Relaxed structures: Fm-3m Cs2SnCl6(110) on I-42d CuGaS2(110)

1 cell of Cs2SnCl6(110) on 2 of CuGaS2(110), with [1-10] along [1-10]; the film is strained by +3.1% and +1.7% in the plane and −0.9% along its normal. The learned potential PET-MAD placed the film on the substrate, for up to three pairs of terminations. DFT then relaxed up to 6 Å on each side of the interface, with the rest of the substrate held and the rest of the film rigid, and the same atoms of each slab alone.

The interface (30 Cl, 10 Cs, 24 Cu, 24 Ga, 48 S and 5 Sn atoms), relaxed in r2SCAN+rVV10:
141
Lattice="4.3727 6.0972 0 -8.5019 6.0972 0 0 0 53.76" pbc="T T F"
S -3.189 2.337 6.54
S -5.254 8.434 6.54
S -7.486 5.406 6.865
S -1.048 5.406 6.865
Cu -1.369 3.237 7.394
Ga -5.573 6.471 7.385
Ga 0.864 6.471 7.385
Cu -3.434 9.334 7.394
Cu -6.149 8.968 8.562
Cu 0.289 8.968 8.562
S -4.242 5.25 8.74
S 2.195 5.25 8.74
Ga -2.126 6.092 8.738
Ga 4.312 6.092 8.738
S 0.088 2.283 8.773
S -1.976 8.38 8.773
S -3.174 2.287 10.606
Ga -1.013 3.061 10.616
S -7.455 5.346 10.624
S -1.018 5.346 10.624
Cu -5.294 6.093 10.602
Cu 1.143 6.093 10.602
S -5.239 8.384 10.606
Ga -3.078 9.158 10.616
Cu 0 0 12.493
S 0.029 2.285 12.494
Ga -4.251 3.049 12.493
Ga 2.186 3.049 12.493
S -4.22 5.337 12.491
S 2.218 5.337 12.491
Cu -2.065 6.097 12.493
S -2.035 8.382 12.494
S -3.187 2.288 14.37
Cu -1.032 3.049 14.368
S -1.003 5.334 14.367
Ga -5.283 6.097 14.368
Ga 1.154 6.097 14.368
S -5.252 8.385 14.37
Cu -3.097 9.146 14.368
S -3.067 11.431 14.367
Ga 0 0 16.244
S 0.031 2.288 16.242
Cu -4.251 3.049 16.244
Cu 2.186 3.049 16.244
S -4.221 5.334 16.246
S 2.216 5.334 16.246
Ga -2.065 6.097 16.244
S -2.033 8.385 16.242
Ga -1.032 3.049 18.12
S -7.438 5.337 18.122
S -1.001 5.337 18.122
Cu -5.283 6.097 18.12
Cu 1.154 6.097 18.12
S -5.254 8.382 18.118
S 1.183 8.382 18.118
Ga -3.097 9.146 18.12
Cu 0 0 19.996
S 0.029 2.285 19.997
Ga -4.251 3.049 19.996
Ga 2.186 3.049 19.996
S -4.22 5.337 19.994
S 2.218 5.337 19.994
Cu -2.065 6.097 19.996
S -2.035 8.382 19.997
S -3.187 2.288 21.873
Cu -1.032 3.049 21.872
S -1.003 5.334 21.87
Ga -5.283 6.097 21.872
Ga 1.154 6.097 21.872
S -5.252 8.385 21.873
Cu -3.097 9.146 21.872
S -3.067 11.431 21.87
S 0.037 2.287 23.733
Ga -2.068 6.111 23.729
Cu 0.084 9.152 23.739
S -4.228 5.347 23.766
S 2.237 5.321 23.751
Ga -8.484 6.1 23.754
S -2.073 8.398 23.759
Cu -6.306 9.13 23.77
Ga -1.032 3.057 25.615
S -7.412 5.322 25.634
S -0.948 5.343 25.565
S 1.205 8.323 25.56
Ga -3.19 9.13 25.648
Cu 1.247 6.021 25.7
S -5.312 8.304 25.665
Cu -5.178 5.96 25.822
Ga -4.493 3.425 26.903
Cu -2.377 6.263 26.995
Cu 4.081 6.2 27.163
Ga 1.975 3.218 27.327
S -0.093 2.33 27.532
S -2.018 8.428 27.491
S 2.094 5.383 27.693
S -4.201 5.373 27.797
Cl -5.408 8.434 29.362
Cl -7.521 5.558 29.488
Cs -2.237 8.638 31.118
Cl 0.052 2.386 31.154
Cs 2.166 5.509 31.163
Sn -6.52 6.997 31.174
Cl -4.496 5.642 31.271
Cl -5.467 8.511 32.816
Cl -7.532 5.642 32.954
Cl -1.057 5.676 32.966
Cl 0.963 8.496 32.963
Cs -0.139 2.547 34.718
Cl 1.939 5.663 34.732
Sn -0.053 7.092 34.708
Cl -2.045 8.52 34.707
Cs -4.334 5.551 34.754
Cl -1.076 5.676 36.436
Cl 0.96 8.518 36.434
Cl -7.514 5.68 36.587
Cl -5.474 8.515 36.589
Cl 0.014 2.438 38.313
Cs 2.085 5.561 38.314
Cl -4.501 5.659 38.314
Sn -6.495 7.096 38.314
Cs -2.202 8.635 38.314
Cl -7.513 5.676 40.039
Cl -5.477 8.518 40.038
Cl -1.077 5.68 40.191
Cl 0.963 8.515 40.193
Cs -0.13 2.536 41.918
Cs -4.353 5.563 41.92
Cl 1.934 5.663 41.91
Sn -0.057 7.097 41.917
Cl -2.05 8.53 41.913
Cl -1.061 5.697 43.673
Cl 0.948 8.495 43.673
Cl -7.499 5.695 43.764
Cl -5.486 8.49 43.763
Cl 0.016 2.429 45.489
Cs 2.219 5.464 45.451
Cl -4.504 5.659 45.494
Cs -2.326 8.727 45.463
Sn -6.495 7.092 45.551
Cl -7.531 5.653 47.206
Cl -5.463 8.533 47.207

The strained slab of Fm-3m Cs2SnCl6(110) alone (30 Cl, 10 Cs and 5 Sn atoms), relaxed in r2SCAN+rVV10:
45
Lattice="4.3727 6.0972 0 -8.5019 6.0972 0 0 0 32" pbc="T T F"
Cl -7.54 5.657 7.119
Cl -5.462 8.552 7.119
Cl 0.008 2.438 8.839
Cl -4.505 5.672 8.837
Sn -6.5 7.104 8.767
Cs 2.222 5.469 8.884
Cs -2.344 8.743 8.879
Cl -7.503 5.705 10.565
Cl -1.068 5.704 10.645
Cl -5.495 8.504 10.564
Cl 0.943 8.508 10.644
Cs -0.14 2.547 12.398
Cs -4.355 5.57 12.397
Cl 1.931 5.677 12.408
Sn -0.063 7.107 12.396
Cl -2.056 8.537 12.407
Cl -1.08 5.687 14.122
Cl 0.956 8.528 14.12
Cl -7.519 5.69 14.273
Cl -5.479 8.525 14.275
Cl 0.01 2.448 15.999
Cs 2.081 5.571 16
Cl -4.505 5.67 16
Sn -6.5 7.107 16
Cs -2.207 8.646 16
Cl -7.518 5.687 17.726
Cl -5.481 8.528 17.724
Cl -1.081 5.69 17.877
Cl 0.958 8.525 17.879
Cs -0.134 2.546 19.604
Cs -4.358 5.574 19.606
Cl 1.929 5.673 19.596
Sn -0.062 7.107 19.604
Cl -2.055 8.54 19.599
Cl -7.504 5.705 21.45
Cl -1.066 5.707 21.359
Cl -5.491 8.501 21.449
Cl 0.944 8.506 21.359
Cs 2.214 5.474 23.137
Cs -2.331 8.738 23.149
Cl 0.012 2.439 23.175
Cl -4.508 5.669 23.18
Sn -6.5 7.103 23.237
Cl -7.536 5.664 24.892
Cl -5.468 8.544 24.893
